Relaxed point defects in Mg4TeSe3 (P-43m)

Each is one defect in a periodic cell, named by the atoms that it adds and removes. Nearby atoms may have rearranged, and its site needn't be the most stable one. Unless it was free, the lattice is the bulk crystal's, which may come from another functional.

One Se vacancy (Mg24Se17Te6, charge +2), relaxed in r2SCAN+rVV10:
47
Lattice="-6.0554 -6.0554 6.0554 -6.0554 6.0554 6.0554 -6.0554 0 -12.1109" pbc="T T T"
Mg -8.174 1.203 -7.267
Te -5.998 0.099 -6.173
Se -8.956 -2.953 -6.103
Te -12.165 -5.957 -5.951
Te -12.103 -0.057 -5.988
Se -9.207 3.102 -6.02
Mg -9.989 -4.852 -4.856
Mg -7.472 -1.543 -4.497
Mg -10.604 1.622 -4.417
Se -8.974 0.078 -3.135
Se -3.026 -0.041 -3.032
Se -12.108 3.1 -3.034
Mg -13.615 1.623 -1.651
Mg -7.511 -4.482 -1.575
Mg -4.442 -1.606 -1.562
Mg -7.57 1.644 -1.599
Mg -10.491 4.474 -1.606
Mg -9.957 -1.172 -1.211
Te -12.118 -0.056 -0.078
Se -8.978 -3.09 0.033
Te -6.102 -0.045 -0.038
Se -9.102 2.998 -0.032
Mg -10.481 -4.501 1.587
Mg -13.605 -1.677 1.565
Mg -7.602 -1.585 1.638
Mg -1.615 -1.582 1.595
Mg -10.539 1.557 1.565
Mg -4.598 1.572 1.563
Mg -7.666 4.45 1.552
Se -12.05 -3.064 2.984
Se -3.182 -0.067 2.988
Se -9.083 -0.005 3.023
Se -12.059 3.026 3.011
Se -6.105 3.024 3.034
Se -6.112 -3.065 3.063
Se -14.981 -0.067 3.056
Mg -10.562 -1.583 4.409
Mg -7.683 -4.502 4.459
Mg -4.558 -1.676 4.479
Mg -7.625 1.556 4.481
Mg -4.636 4.512 4.484
Se -9.186 -3.091 6.012
Te -12.064 -0.043 6.083
Se -9.062 2.998 6.078
Mg -8.206 -1.172 7.255
Mg -10.594 1.644 7.644
Se -9.189 0.079 9.179

One Se vacancy (Mg24Se17Te6, charge -2), relaxed in r2SCAN+rVV10:
47
Lattice="-6.0554 -6.0554 6.0554 -6.0554 6.0554 6.0554 -6.0554 0 -12.1109" pbc="T T T"
Mg -7.624 -1.536 -10.512
Mg -7.706 1.947 -8.031
Mg -10.539 -1.645 -7.554
Te -6.116 0.191 -6.258
Se -8.99 -3.065 -6.081
Se -9.173 2.99 -6.04
Te -12.045 -5.864 -5.868
Te -12.201 -0.214 -5.856
Mg -7.63 -1.482 -4.577
Mg -10.551 1.524 -4.461
Mg -10.456 -4.11 -4.091
Mg -13.767 -1.98 -4.097
Se -9.019 0.045 -3.028
Se -3.028 -0.04 -3.033
Se -12.109 3.02 -3.034
Mg -10.452 -1.983 -1.971
Mg -7.757 -4.412 -1.672
Mg -4.503 -1.607 -1.595
Mg -13.666 1.525 -1.604
Mg -7.617 1.612 -1.579
Mg -10.54 4.516 -1.609
Mg -16.586 -1.484 -1.492
Te -12.012 -0.213 -0.208
Te -6.012 0.045 0.036
Se -9.107 3.042 0.002
Se -9.035 -3.008 0.075
Mg -10.516 -4.499 1.539
Mg -13.679 -1.648 1.489
Mg -10.59 1.499 1.473
Mg -7.619 -1.55 1.611
Mg -7.606 4.449 1.586
Mg -4.357 1.643 1.658
Se -12.116 3.037 2.933
Se -12.085 -3.038 3
Se -6.078 -3.034 3.046
Se -15.079 -0.096 2.97
Se -9.082 0.058 3.024
Se -3.089 -0.092 3.072
Se -6.049 3.034 3.112
Mg -10.547 -1.55 4.436
Mg -7.649 -4.498 4.504
Mg -7.573 1.497 4.576
Se -9.131 -3.009 5.969
Te -12.155 0.047 6.008
Se -9.056 3.042 6.044
Mg -10.547 1.614 7.625
Se -9.143 0.05 9.073

One Te vacancy (Mg24Se18Te5, charge -2), relaxed in r2SCAN+rVV10:
47
Lattice="-6.0554 -6.0554 6.0554 -6.0554 6.0554 6.0554 -6.0554 0 -12.1109" pbc="T T T"
Mg -7.632 1.553 -7.724
Se -9.035 -3.027 -6.098
Te -6.044 0.001 -6.078
Se -9.043 2.992 -6.105
Mg -10.547 -5.001 -5.019
Mg -13.685 -1.625 -4.468
Mg -7.641 -1.583 -4.506
Mg -10.534 1.628 -4.522
Se -12.125 3.237 -3.251
Se -12.037 -3.231 -3.236
Se -6.037 -3.011 -3.02
Se -15.076 -0.002 -3.025
Se -9.097 -0.001 -3.045
Se -3.056 0.013 -3.047
Mg -10.581 -1.687 -1.708
Mg -13.64 1.715 -1.738
Mg -7.638 -4.469 -1.574
Mg -7.621 1.544 -1.566
Mg -10.522 4.48 -1.639
Mg -4.431 -1.539 -1.52
Mg -16.594 -1.049 -1.048
Te -12.102 0.013 -0.123
Se -9.082 -2.99 -0.003
Se -9.082 3.018 -0.006
Te -6.063 0.01 0.116
Mg -1.57 -1.046 1.04
Mg -13.737 -1.539 1.51
Mg -10.527 -4.47 1.566
Mg -10.542 1.544 1.557
Mg -7.642 4.479 1.629
Mg -7.582 -1.689 1.703
Mg -4.521 1.714 1.727
Se -12.128 -3.01 3.011
Se -15.108 0.014 3.038
Se -9.067 -0.001 3.037
Se -3.087 -0.004 3.018
Se -6.125 -3.232 3.232
Se -6.041 3.233 3.238
Mg -10.525 -1.581 4.498
Mg -4.477 -1.627 4.463
Mg -7.631 1.63 4.514
Mg -7.621 -4.998 5.011
Se -9.127 -3.021 6.09
Te -12.12 0.005 6.07
Te -6.055 -0.019 6.05
Se -9.124 2.997 6.096
Mg -10.531 1.555 7.718

One Mg vacancy (Mg23Se18Te6, charge -2), relaxed in r2SCAN+rVV10:
47
Lattice="-6.0554 -6.0554 6.0554 -6.0554 6.0554 6.0554 -6.0554 0 -12.1109" pbc="T T T"
Mg -7.525 -1.482 -10.597
Mg -7.594 1.628 -7.674
Mg -10.464 -1.608 -7.614
Se -9.114 -3.057 -6.084
Se -9.088 3.011 -6.061
Te -6.062 -0.012 -6.046
Te -11.94 -5.894 -5.896
Mg -7.708 -1.644 -4.563
Mg -10.537 1.572 -4.49
Mg -13.659 -1.608 -4.412
Se -12.13 -3.062 -3.067
Se -6.072 -3.027 -3.028
Se -9.087 -0.015 -3.037
Se -3.003 0.003 -3.011
Se -12.107 3.013 -3.042
Se -6.041 3.015 -3.038
Mg -7.713 -4.549 -1.66
Mg -10.613 -1.645 -1.66
Mg -4.486 -1.581 -1.59
Mg -13.726 1.632 -1.553
Mg -7.65 1.572 -1.601
Mg -10.504 4.505 -1.625
Mg -16.64 -1.483 -1.479
Se -9.085 -3.03 -0.022
Te -12.107 -0.014 -0.021
Te -6.053 0.015 0.01
Se -9.083 3.018 0.013
Mg -10.519 -4.492 1.56
Mg -13.734 -1.551 1.6
Mg -7.644 -1.596 1.568
Mg -10.567 1.572 1.568
Mg -4.446 1.6 1.597
Mg -7.622 4.481 1.572
Se -6.068 -3.019 3.023
Se -15.156 -0.046 3.005
Se -9.087 0.007 3.025
Se -3.021 0.005 3.013
Se -6.043 3.055 3.043
Mg -10.532 -1.591 4.482
Mg -7.623 1.591 4.484
Mg -7.531 -4.554 4.571
Se -9.077 -3.025 6.044
Te -12.102 0.027 6.046
Te -6.065 -0.013 6.038
Se -9.066 3.061 6.056
Mg -10.513 1.601 7.653
Se -9.092 0.008 9.078

One Mg vacancy (Mg23Se18Te6, charge -1, atomic moments summing to 0.6 μB), relaxed in r2SCAN+rVV10:
47
Lattice="-6.0554 -6.0554 6.0554 -6.0554 6.0554 6.0554 -6.0554 0 -12.1109" pbc="T T T"
Mg -7.537 -1.478 -10.472
Mg -10.496 -1.61 -7.63
Mg -7.604 1.602 -7.641
Se -9.163 -3.119 -6.111
Te -6.074 -0.049 -6.033
Se -9.075 3.006 -6.037
Te -11.909 -5.832 -5.855
Mg -7.733 -1.688 -4.554
Mg -10.534 1.548 -4.484
Mg -13.678 -1.604 -4.443
Se -12.16 -3.128 -3.123
Se -9.093 -0.047 -3.042
Se -2.964 0.015 -2.965
Se -12.082 3.015 -3.028
Se -6.042 2.999 -3.033
Mg -7.732 -4.546 -1.689
Mg -10.601 -1.696 -1.69
Mg -4.491 -1.574 -1.587
Mg -13.704 1.61 -1.575
Mg -7.654 1.555 -1.599
Mg -10.485 4.495 -1.6
Mg -16.509 -1.47 -1.481
Te -12.105 -0.053 -0.054
Se -9.108 -3.062 -0.034
Te -6.054 0.019 0.022
Se -9.064 3.021 0.022
Mg -7.673 -1.594 1.544
Mg -10.566 1.558 1.546
Mg -10.519 -4.519 1.579
Mg -13.705 -1.568 1.61
Mg -4.482 1.625 1.623
Mg -7.607 4.498 1.582
Se -15.202 -0.048 2.95
Se -6.065 -3.01 2.993
Se -9.084 0.017 3.022
Se -3.041 0.024 3.039
Se -12.127 3.016 3.015
Se -6.022 3.124 3.109
Mg -10.545 -1.576 4.466
Mg -7.622 1.605 4.484
Mg -7.555 -4.43 4.555
Te -12.116 0.044 6.024
Te -6.069 -0.015 6.035
Se -9.108 -3.011 6.057
Se -9.011 3.122 6.068
Mg -10.508 1.628 7.603
Se -9.082 0.032 9.046

One interstitial Se atom (Mg24Se19Te6, charge -2), relaxed in r2SCAN+rVV10:
49
Lattice="-6.0554 -6.0554 6.0554 -6.0554 6.0554 6.0554 -6.0554 0 -12.1109" pbc="T T T"
Mg -7.616 -1.526 -10.484
Mg -7.72 1.526 -7.639
Se -9.071 -3.05 -6.373
Se -9.128 3.035 -6.132
Te -12.083 -6.027 -6.03
Te -12.092 -0.016 -6.04
Te -6.074 -0.021 -6.041
Mg -10.551 1.688 -4.5
Mg -10.46 -4.442 -4.423
Mg -7.666 -1.614 -4.419
Mg -4.474 1.501 -4.378
Se -12.435 -3.048 -3.062
Se -9.077 -3.019 -3.028
Se -9.082 0.331 -3.036
Se -12.153 3.031 -3.042
Se -2.96 -0.016 -2.95
Mg -13.688 1.506 -1.679
Mg -7.702 -4.455 -1.641
Mg -10.5 -1.63 -1.634
Mg -7.612 1.684 -1.568
Mg -4.373 -1.598 -1.519
Mg -10.554 4.368 -1.532
Te -12.086 -0.023 -0.023
Te -6.077 -0.02 -0.023
Se -9.033 3.033 0.063
Se -9.092 -3.057 0.314
Mg -13.661 -1.69 1.522
Mg -4.514 1.604 1.52
Mg -7.63 -1.574 1.648
Mg -10.441 1.527 1.572
Mg -7.627 4.509 1.595
Se -12.064 -3.025 3.036
Se -6.056 -3.03 3.026
Se -15.135 -0.351 3.022
Se -3.101 0.026 2.959
Se -6.055 3.039 3.025
Se -9.01 0.025 3.089
Se -11.78 3.007 3.052
Mg -4.481 -1.571 4.403
Mg -10.547 -1.527 4.424
Mg -7.602 -4.453 4.489
Mg -7.6 1.606 4.527
Se -9.147 -3.024 5.968
Te -12.133 0.027 6.028
Se -9.017 3.032 6.14
Mg -7.737 -1.594 7.57
Mg -10.563 1.605 7.62
Se -9.147 -0.012 9.002
Mg -10.539 -1.544 10.508

One interstitial Se atom (Mg24Se19Te6, charge -1, atomic moments summing to 0.6 μB), relaxed in r2SCAN+rVV10:
49
Lattice="-6.0554 -6.0554 6.0554 -6.0554 6.0554 6.0554 -6.0554 0 -12.1109" pbc="T T T"
Mg -7.582 1.555 -7.689
Se -9.052 -3.048 -6.406
Se -9.04 3.031 -6.182
Te -12.044 0.004 -6.089
Te -6.044 -0.012 -6.042
Mg -10.317 -4.571 -4.56
Mg -7.815 -1.493 -4.553
Mg -10.525 1.719 -4.559
Mg -4.502 1.501 -4.324
Se -12.141 -3.035 -3.078
Se -12.154 3.036 -3.103
Se -9.084 -3.019 -3.03
Se -9.081 0.363 -3.03
Se -3.027 -0.059 -2.917
Mg -13.662 1.501 -1.738
Mg -7.849 -4.571 -1.502
Mg -4.521 -1.609 -1.511
Mg -10.347 -1.491 -1.507
Mg -7.637 1.72 -1.503
Mg -10.592 4.339 -1.541
Te -18.115 -0.005 -0.025
Te -12.119 -0.012 -0.019
Te -6.119 0.004 0.027
Se -9.124 3.031 0.12
Se -9.111 -3.047 0.346
Mg -13.628 -1.716 1.535
Mg -4.493 1.612 1.528
Mg -1.579 -1.533 1.555
Mg -10.581 1.555 1.628
Mg -7.66 4.482 1.636
Mg -7.648 -1.547 1.706
Se -3.021 0.062 2.945
Se -6.053 -3.043 3.024
Se -15.138 -0.369 3.025
Se -6.053 3.024 3.024
Se -12.065 -3.018 3.097
Se -9.085 0.063 3.104
Se -12.08 3.019 3.072
Mg -4.458 -1.548 4.344
Mg -7.61 -4.484 4.477
Mg -10.529 -1.532 4.494
Mg -7.613 1.613 4.52
Se -9.08 -3.026 6.008
Te -12.163 -0.004 6.074
Se -9.083 3.03 6.094
Mg -7.588 -1.609 7.559
Mg -10.553 1.572 7.625
Se -9.081 -0.059 8.964
Mg -10.504 -1.572 10.468

One interstitial Te atom (Mg24Se18Te7, charge -2), loosely relaxed in r2SCAN+rVV10:
49
Lattice="-6.0554 -6.0554 6.0554 -6.0554 6.0554 6.0554 -6.0554 0 -12.1109" pbc="T T T"
Mg -7.548 -1.552 -10.298
Mg -7.589 1.646 -7.615
Se -9.452 -2.736 -6.547
Te -6.093 -0.01 -6.022
Se -9.075 3.053 -6.041
Te -12.124 6.024 -6.026
Mg -10.395 -4.535 -4.569
Mg -7.587 -1.673 -4.471
Mg -13.633 -1.521 -4.457
Mg -10.534 1.6 -4.465
Se -12.073 -3.129 -3.177
Se -9.01 0.007 -3.11
Se -15.175 -0.057 -2.979
Se -2.919 0.19 -2.996
Se -12.225 2.811 -2.913
Se -5.567 -2.742 -2.639
Mg -10.318 -1.82 -1.849
Mg -7.678 1.638 -1.603
Mg -4.162 -1.285 -1.293
Mg -13.822 1.494 -1.316
Mg -10.736 4.113 -1.314
Te -11.847 -0.369 -0.267
Se -9.01 -3.168 -0.104
Te -6.067 0.154 0.052
Se -9.129 2.84 0.187
Mg -7.765 -1.525 1.416
Mg -10.537 -4.454 1.556
Mg -13.717 -1.411 1.601
Te -13.741 1.684 1.637
Mg -4.521 1.788 1.563
Mg -7.751 4.503 1.587
Mg -10.807 1.521 1.698
Se -6.171 -2.93 2.849
Se -3.019 0.234 2.928
Se -12.12 -3.005 3.001
Se -9.147 -0.026 3.02
Se -6.167 3.08 3.07
Se -15.417 -0.501 3.326
Mg -4.709 -1.269 4.135
Mg -13.62 1.449 4.354
Mg -7.504 -4.344 4.505
Mg -10.543 -1.603 4.463
Mg -7.816 1.654 4.488
Mg -4.516 4.437 4.506
Se -9.031 -2.947 6.048
Te -6.139 0.131 6.012
Te -12.089 -0.05 6.091
Se -8.998 3.101 6.281
Mg -10.534 1.59 7.695

One interstitial Te atom (Mg24Se18Te7, charge -1, atomic moments summing to 0.6 μB), relaxed in r2SCAN+rVV10:
49
Lattice="-6.0554 -6.0554 6.0554 -6.0554 6.0554 6.0554 -6.0554 0 -12.1109" pbc="T T T"
Te -6.053 -0.001 -12.104
Mg -7.537 1.562 -7.832
Se -8.951 3.008 -6.339
Se -9.116 -2.771 -6.17
Te -5.9 0.039 -6.218
Te -12.001 0.228 -5.971
Mg -10.723 -4.116 -4.702
Mg -7.576 -1.422 -4.554
Mg -13.664 -1.354 -4.479
Mg -10.382 1.962 -4.359
Se -12.119 -2.821 -3.054
Se -8.983 0.104 -3.113
Se -5.969 -2.798 -3.038
Se -2.913 0.112 -3.009
Se -12.519 2.871 -3.021
Se -9.174 3.793 -2.913
Mg -10.391 -1.451 -1.694
Mg -7.73 1.957 -1.71
Mg -4.45 -1.358 -1.579
Mg -7.447 -4.169 -1.466
Mg -13.942 1.492 -1.485
Mg -10.918 3.794 -1.192
Te -11.983 0.091 -0.113
Te -6.111 0.23 -0.101
Se -9.017 -2.844 0.003
Se -9.095 2.867 0.409
Mg -13.467 -1.724 1.379
Mg -10.343 -4.483 1.47
Mg -4.487 1.698 1.521
Mg -1.659 -1.569 1.562
Mg -7.585 -1.384 1.557
Mg -7.641 4.507 1.644
Mg -10.596 1.474 1.84
Te -14.781 0.615 2.594
Se -11.8 -3.043 2.923
Se -3.049 0.094 2.896
Se -6.045 -2.892 3.001
Se -6.056 3.059 3.035
Se -9.013 -0.002 3.178
Mg -4.519 -1.341 4.409
Mg -7.561 -4.368 4.49
Mg -10.461 -1.604 4.51
Mg -7.612 1.663 4.529
Mg -4.474 4.463 4.452
Te -12.143 -0.007 6.02
Se -9.167 3.108 5.997
Se -8.972 -2.939 6.11
Mg -10.594 1.658 7.587
Se -9.24 0.034 9.04

One interstitial Mg atom (Mg25Se18Te6, charge +1, atomic moments summing to 0.3 μB), relaxed in r2SCAN+rVV10:
49
Lattice="-6.0554 -6.0554 6.0554 -6.0554 6.0554 6.0554 -6.0554 0 -12.1109" pbc="T T T"
Mg -7.686 1.522 -7.62
Se -9.013 -3.079 -6.103
Se -9.119 3.015 -6.105
Te -12.057 -5.988 -6.006
Te -12.061 -0.062 -6.042
Te -6.065 -0.044 -6.049
Mg -10.56 1.63 -4.507
Mg -7.747 -1.452 -4.358
Mg -4.495 1.516 -4.424
Mg -10.645 -4.311 -4.327
Se -12.125 3.06 -3.068
Se -12.277 -2.957 -2.955
Se -2.996 -0.017 -3.013
Se -9.127 0.161 -2.971
Se -6.017 3.01 -3.001
Mg -10.341 -1.76 -1.775
Mg -13.668 1.522 -1.768
Mg -4.381 -1.591 -1.559
Mg -10.544 4.391 -1.558
Mg -7.805 -4.297 -1.476
Mg -7.588 1.624 -1.534
Te -6.049 -0.063 -0.028
Te -12.073 -0.043 -0.032
Se -9.031 3.061 0.022
Se -9.171 -2.953 0.169
Mg -1.58 -1.541 1.537
Mg -13.68 -1.776 1.561
Mg -7.594 -1.571 1.647
Mg -13.659 1.542 1.554
Mg -10.339 1.528 1.563
Mg -4.494 1.563 1.554
Mg -7.578 4.513 1.592
Se -6.043 -3.066 3.034
Se -15.105 -0.046 2.983
Se -3.041 -0.016 2.997
Se -12.058 2.981 2.967
Se -6.036 3.028 3.02
Se -9.024 -0.005 3.088
Mg -4.482 -1.586 4.399
Mg -7.632 -4.48 4.5
Mg -10.542 -1.548 4.486
Mg -7.556 1.571 4.503
Se -9.124 -3.038 6.029
Te -12.181 0.071 5.975
Se -9.039 3 6.052
Mg -7.711 -1.576 7.584
Mg -10.563 1.583 7.579
Se -9.14 -0.005 9.023
Mg -10.554 -1.55 10.523

Se in place of one Mg atom (Mg23Se19Te6, charge -2), loosely relaxed in r2SCAN+rVV10:
48
Lattice="-6.0554 -6.0554 6.0554 -6.0554 6.0554 6.0554 -6.0554 0 -12.1109" pbc="T T T"
Mg -10.393 -1.608 -7.715
Mg -7.572 1.533 -7.678
Se -9.052 -3.088 -6.253
Se -9.124 2.938 -6.115
Te -11.928 -5.926 -5.973
Te -6.083 -0.068 -5.996
Mg -7.781 -1.74 -4.566
Mg -10.526 1.523 -4.488
Mg -4.482 1.499 -4.419
Se -12.089 3.004 -3.102
Se -10.479 -4.283 -3.021
Se -6.155 -3.048 -2.995
Se -9.1 -0.078 -3.043
Se -3.016 -0.073 -2.99
Se -6.098 2.958 -3.047
Se -12.512 -2.641 -2.885
Mg -13.666 1.554 -1.655
Mg -7.937 -4.396 -1.613
Mg -10.427 -1.843 -1.624
Mg -4.537 -1.618 -1.585
Mg -7.711 1.541 -1.593
Mg -10.562 4.438 -1.582
Te -12.018 -0.039 -0.082
Te -6.078 0.008 0.013
Se -9.126 2.97 0.045
Se -9.059 -2.992 0.254
Mg -13.637 -1.668 1.393
Mg -4.437 1.611 1.539
Mg -7.635 4.479 1.523
Mg -10.634 1.564 1.613
Mg -7.615 -1.508 1.71
Se -2.972 0.02 2.919
Se -6.044 -3.014 3.037
Se -6.031 3.059 2.974
Se -9.124 0.063 3.086
Se -14.87 -0.358 3.16
Mg -10.655 -1.548 4.429
Mg -7.532 -4.578 4.507
Mg -7.613 1.648 4.454
Se -9.142 -3.036 5.902
Te -6.006 0.002 5.925
Te -12.181 0.088 6.016
Se -9.075 3.055 6.043
Mg -7.75 -1.49 7.4
Mg -7.506 4.548 7.506
Mg -10.563 1.61 7.61
Se -9.122 0.01 8.983
Mg -10.559 -1.514 10.555

Se in place of one Mg atom (Mg23Se19Te6, charge -4), relaxed in r2SCAN+rVV10:
48
Lattice="-6.0554 -6.0554 6.0554 -6.0554 6.0554 6.0554 -6.0554 0 -12.1109" pbc="T T T"
Mg -7.513 -1.463 -10.559
Mg -7.733 1.474 -7.633
Se -8.846 -2.704 -6.689
Se -9.21 2.921 -6.084
Te -6.126 -0.085 -5.969
Te -11.887 -5.852 -5.86
Mg -10.52 1.487 -4.461
Mg -7.954 -1.96 -4.36
Se -9.48 -3.78 -3.48
Se -12.125 2.929 -3.142
Se -9.03 0.122 -2.969
Se -2.898 -0.016 -2.945
Se -12.724 -2.74 -2.789
Mg -10.407 -1.99 -1.939
Mg -7.875 -4.6 -1.819
Mg -7.845 2.174 -1.784
Mg -13.696 1.49 -1.671
Mg -16.629 -1.483 -1.489
Mg -4.495 -1.467 -1.528
Mg -10.716 4.248 -1.434
Te -12.037 -0.065 -0.078
Te -6.208 0.212 -0.133
Se -9.008 -3.058 0.085
Se -9.202 2.93 0.298
Mg -13.564 -1.8 1.371
Mg -10.364 -4.64 1.489
Mg -7.683 -1.464 1.498
Mg -4.547 1.67 1.462
Mg -7.628 4.473 1.575
Mg -10.676 1.476 1.728
Se -3.111 0.097 2.819
Se -11.852 -3.151 2.864
Se -6.154 -2.949 2.944
Se -9.061 0.019 3.106
Se -6.043 3.07 3.056
Se -12.003 3.041 3.177
Se -14.664 -1.163 3.498
Mg -4.524 -1.486 4.266
Mg -10.589 -1.581 4.403
Mg -7.645 1.649 4.511
Mg -7.483 -4.507 4.571
Se -9.123 -3.008 5.939
Te -12.131 0.037 6.02
Te -6.102 -0.036 6.021
Se -9.066 3.132 6.087
Mg -7.835 -1.521 7.586
Mg -10.611 1.691 7.585
Se -9.267 0.083 9.002

Se in place of one Mg atom (Mg23Se19Te6, charge -1, atomic moments summing to 0.6 μB), relaxed in r2SCAN+rVV10:
48
Lattice="-6.0554 -6.0554 6.0554 -6.0554 6.0554 6.0554 -6.0554 0 -12.1109" pbc="T T T"
Mg -10.469 -1.605 -7.684
Mg -7.648 1.494 -7.632
Se -9.094 -3.037 -6.182
Se -9.136 2.949 -6.081
Te -6.061 -0.041 -5.987
Te -11.921 -5.881 -5.912
Mg -7.733 -1.69 -4.566
Mg -10.561 1.535 -4.478
Mg -13.593 4.557 -4.533
Se -10.745 -4.665 -3.283
Se -9.093 -0.048 -3.06
Se -12.097 3.027 -3.072
Se -6.031 2.958 -3.061
Se -6.089 -3.034 -3.035
Se -2.959 -0.015 -2.982
Se -12.497 -2.765 -2.901
Mg -10.557 -1.646 -1.655
Mg -7.687 -4.511 -1.641
Mg -4.496 -1.577 -1.597
Mg -13.703 1.637 -1.608
Mg -7.672 1.558 -1.609
Mg -16.558 -1.493 -1.524
Mg -10.561 4.423 -1.542
Te -12.088 0.007 -0.056
Se -9.104 -3.054 -0.022
Te -6.069 0.012 -0.005
Se -9.078 2.98 0.046
Mg -13.604 -1.719 1.417
Mg -7.67 -1.576 1.549
Mg -10.477 -4.539 1.593
Mg -10.571 1.557 1.591
Mg -4.487 1.614 1.585
Mg -7.611 4.484 1.557
Se -6.09 -2.997 2.994
Se -9.09 0.007 3.026
Se -3.028 0.004 2.954
Se -6.028 3.093 3.052
Se -14.882 -0.375 3.157
Mg -10.582 -1.574 4.426
Mg -7.543 -4.48 4.536
Mg -7.626 1.613 4.452
Se -9.143 -3.036 5.981
Te -12.092 0.036 6.043
Te -6.054 -0.009 5.98
Se -9.05 3.08 6.035
Mg -7.789 -1.47 7.488
Mg -10.539 1.654 7.613
Se -9.126 0.069 9.044

Se in place of one Mg atom (Mg23Se19Te6, charge -3, atomic moments summing to 0.6 μB), loosely relaxed in r2SCAN+rVV10:
48
Lattice="-6.0554 -6.0554 6.0554 -6.0554 6.0554 6.0554 -6.0554 0 -12.1109" pbc="T T T"
Mg -7.536 -1.461 -10.583
Mg -7.816 1.462 -7.586
Mg -10.632 4.579 -7.524
Se -8.857 -2.794 -6.42
Se -9.253 2.945 -6.064
Te -6.125 -0.056 -5.98
Te -11.907 -5.833 -5.829
Mg -10.593 1.552 -4.43
Mg -7.75 -1.71 -4.254
Se -9.48 -3.565 -3.697
Se -12.208 2.968 -3.062
Se -2.902 0.004 -2.984
Se -9.053 0.201 -2.954
Se -12.696 -2.858 -2.792
Mg -10.493 -1.831 -1.961
Mg -7.75 2.098 -1.731
Mg -4.443 -1.49 -1.55
Mg -13.717 1.455 -1.628
Mg -10.691 4.281 -1.443
Se -9.045 -3.094 -0.101
Te -12.033 -0.078 -0.083
Te -6.168 0.155 -0.139
Se -9.151 2.975 0.239
Mg -13.585 -1.799 1.375
Mg -7.68 -1.557 1.414
Mg -10.363 -4.597 1.461
Mg -4.535 1.588 1.531
Mg -7.582 4.499 1.568
Mg -10.581 1.464 1.669
Se -11.864 -3.112 2.86
Se -6.156 -2.993 2.942
Se -3.141 -0.034 2.933
Se -9.019 -0.043 3.047
Se -11.95 3.017 3.126
Se -6.043 3.048 3.06
Se -14.76 -0.961 3.388
Mg -13.905 1.454 4.066
Mg -10.547 -1.587 4.425
Mg -4.572 -1.595 4.393
Mg -7.627 1.59 4.492
Mg -7.511 -4.518 4.582
Se -9.144 -3.051 5.994
Te -12.13 0.053 5.965
Te -6.12 -0.071 6.094
Se -9.038 3.098 6.062
Mg -10.599 1.662 7.56
Mg -7.861 -1.566 7.653
Se -9.276 0.071 9.044

Te in place of one Mg atom (Mg23Se18Te7, charge +1, atomic moments summing to 0.6 μB), loosely relaxed in r2SCAN+rVV10:
48
Lattice="-6.0554 -6.0554 6.0554 -6.0554 6.0554 6.0554 -6.0554 0 -12.1109" pbc="T T T"
Mg -7.737 1.491 -7.599
Se -8.948 -2.868 -6.255
Te -6.031 0.014 -6.076
Se -9.118 3.007 -6.07
Te -12.069 -6.007 -6.014
Mg -10.537 1.556 -4.488
Mg -7.581 -1.53 -4.442
Te -10.175 -4.116 -4.126
Se -12.113 3.01 -3.065
Se -9.092 -0.002 -3.034
Se -3.005 -0.024 -3.011
Se -6.042 2.978 -3.036
Se -12.306 -2.878 -2.9
Mg -13.65 1.5 -1.685
Mg -4.473 -1.581 -1.572
Mg -7.633 1.565 -1.576
Mg -7.589 -4.45 -1.537
Mg -10.508 -1.528 -1.53
Mg -10.592 4.353 -1.51
Se -9.105 -3.045 -0.011
Te -12.133 0.023 0.023
Te -6.071 -0.017 -0.002
Se -9.069 2.993 0.024
Mg -13.624 -1.701 1.508
Mg -10.496 -4.507 1.597
Mg -7.666 -1.582 1.56
Mg -1.58 -1.578 1.576
Mg -10.519 1.569 1.608
Mg -4.522 1.596 1.559
Mg -7.625 4.473 1.579
Se -6.095 -3.056 2.981
Se -9.082 -0.013 3.031
Se -3.057 -0.002 2.973
Se -12.108 3.026 3.026
Se -6.063 3.037 3.047
Se -15 -0.203 3.164
Mg -4.58 -1.536 4.346
Mg -10.55 -1.586 4.443
Mg -7.64 -4.472 4.47
Mg -7.637 1.571 4.469
Se -9.126 -3.055 6.015
Te -6.061 -0.021 6.047
Se -9.059 3.038 6.045
Te -12.094 -0.017 6.052
Mg -7.761 -1.536 7.53
Mg -10.538 1.6 7.596
Se -9.13 0 9.056
Mg -10.534 -1.577 10.526

Mg in place of one Se atom (Mg25Se17Te6, charge +2), relaxed in r2SCAN+rVV10:
48
Lattice="-6.0554 -6.0554 6.0554 -6.0554 6.0554 6.0554 -6.0554 0 -12.1109" pbc="T T T"
Mg -7.681 -1.557 -10.479
Mg -7.58 1.676 -7.875
Mg -10.486 -1.574 -7.462
Te -6.063 0.043 -6.242
Se -9.106 2.951 -6.151
Te -12.083 -6.006 -5.881
Se -9.068 -3.088 -5.948
Te -12.298 -0.233 -5.778
Mg -7.51 -1.591 -4.573
Mg -4.469 1.426 -4.528
Mg -10.606 1.63 -4.532
Mg -10.61 -4.348 -4.22
Se -6.114 2.981 -3.277
Se -9.073 -0.02 -3.19
Mg -12.278 -1.658 -3.025
Se -3.015 -0.102 -3.035
Se -12.107 3.044 -3.026
Se -15.092 -0.052 -2.882
Mg -7.625 1.65 -1.752
Mg -4.468 -1.664 -1.582
Mg -10.464 4.496 -1.639
Mg -13.619 1.658 -1.509
Mg -9.4 -1.144 -0.968
Te -11.945 -0.211 -0.265
Te -6.273 -0.13 -0.109
Se -9.045 2.995 -0.077
Se -8.811 -3.283 0.152
Mg -13.747 -1.575 1.407
Mg -10.473 1.522 1.498
Mg -4.672 1.442 1.568
Mg -7.617 4.387 1.579
Mg -7.517 -1.727 1.769
Se -12.037 2.952 2.945
Se -9.072 -0.081 3.034
Se -15.029 0.011 3.001
Se -3.136 -0.006 3.05
Se -6.096 2.952 3.098
Se -5.998 -3.067 3.257
Mg -10.642 -1.75 4.249
Mg -7.63 -4.622 4.518
Mg -13.464 1.444 4.468
Mg -7.653 1.525 4.55
Mg -4.579 4.458 4.571
Se -9.338 -3.27 5.886
Se -9.091 2.986 6.126
Te -11.846 -0.128 6.165
Mg -8.889 -1.048 6.905
Mg -10.509 1.672 7.824
